Relaxed structures: InAs0.3125P0.6875/In0.375Al0.625As0.8125P0.1875 on InP(001)

Each layer is strained to the substrate's lattice, and an alloy is one quasirandom cell.

A superlattice of the two layers (Al15As29In33P19), relaxed in r2SCAN:
96
Lattice="8.3226 0 0 0 8.3226 0 0 0 35.058" pbc="T T T"
In 4.194 0.016 0.657
In 8.287 0.078 0.704
In 0 4.092 0.763
In 4.163 4.152 0.755
As 2.096 0.035 2.212
P 6.224 0.037 2.187
P 2.088 4.125 2.232
P 6.237 4.128 2.231
In 6.244 6.259 3.637
In 6.192 2.065 3.727
In 2.077 6.205 3.696
In 2.134 2.116 3.787
As 4.18 6.249 5.238
As 8.303 6.252 5.241
P 4.182 2.074 5.285
As 8.306 2.071 5.26
In 4.163 0.028 6.803
In 4.211 4.133 6.769
In 8.272 4.165 6.799
In -0.001 8.32 6.836
P 2.087 0.004 8.295
P 6.236 0.003 8.296
As 2.087 4.159 8.296
P 6.234 4.157 8.303
In 2.077 2.038 9.823
In 6.244 2.08 9.775
In 6.24 6.241 9.764
In 2.081 6.286 9.812
P 4.177 2.069 11.263
P 8.305 2.077 11.276
P 8.305 6.243 11.267
P 4.177 6.25 11.252
In 4.163 4.166 12.709
In 4.211 8.314 12.732
In 8.268 8.32 12.744
In 8.32 4.16 12.753
P 2.104 4.164 14.2
P 6.218 4.164 14.207
As 2.085 8.312 14.246
P 6.233 8.314 14.269
In 2.135 2.135 15.728
In 6.189 2.101 15.7
In 6.215 6.215 15.72
In 2.105 6.179 15.75
As 8.316 2.177 17.209
P 4.168 2.088 17.27
As 8.313 6.135 17.283
As 4.168 6.233 17.367
Al 4.162 0.088 18.602
Al 4.166 4.071 18.615
In 0.002 0.024 18.693
Al 8.318 4.123 18.669
As 2.098 4.049 19.994
As 6.225 4.046 19.99
As 2.219 0.102 20.095
As 6.106 0.101 20.093
Al 2.115 2.103 21.508
Al 6.209 2.107 21.5
In 2.172 6.209 21.505
In 6.153 6.201 21.491
As 8.317 2.072 22.811
As 4.167 2.189 22.915
As 8.317 6.256 22.93
P 4.17 6.148 23.071
In 4.196 0 24.422
In 8.32 4.143 24.431
Al 4.168 4.183 24.383
In 8.281 0.024 24.467
As 2.209 4.17 25.865
As 6.117 4.168 25.874
As 2.094 8.317 25.982
P 6.222 8.318 25.983
Al 2.124 2.113 27.225
Al 6.199 2.064 27.192
Al 6.167 6.259 27.244
Al 2.158 6.213 27.278
As 8.315 2.191 28.465
As 8.316 6.14 28.511
As 4.17 2.073 28.599
P 4.17 6.249 28.635
In 0.002 0.021 29.946
Al 8.316 4.146 29.946
Al 4.17 4.183 29.921
Al 4.163 8.302 29.944
As 2.091 4.087 31.281
As 6.233 4.085 31.286
As 2.187 0.074 31.391
As 6.138 0.074 31.391
Al 2.109 2.109 32.761
Al 6.215 2.111 32.759
In 2.129 6.213 32.842
In 6.197 6.208 32.835
As 4.165 2.124 34.14
As 8.319 2.104 34.085
P 4.167 6.212 34.343
As 8.321 6.229 34.336
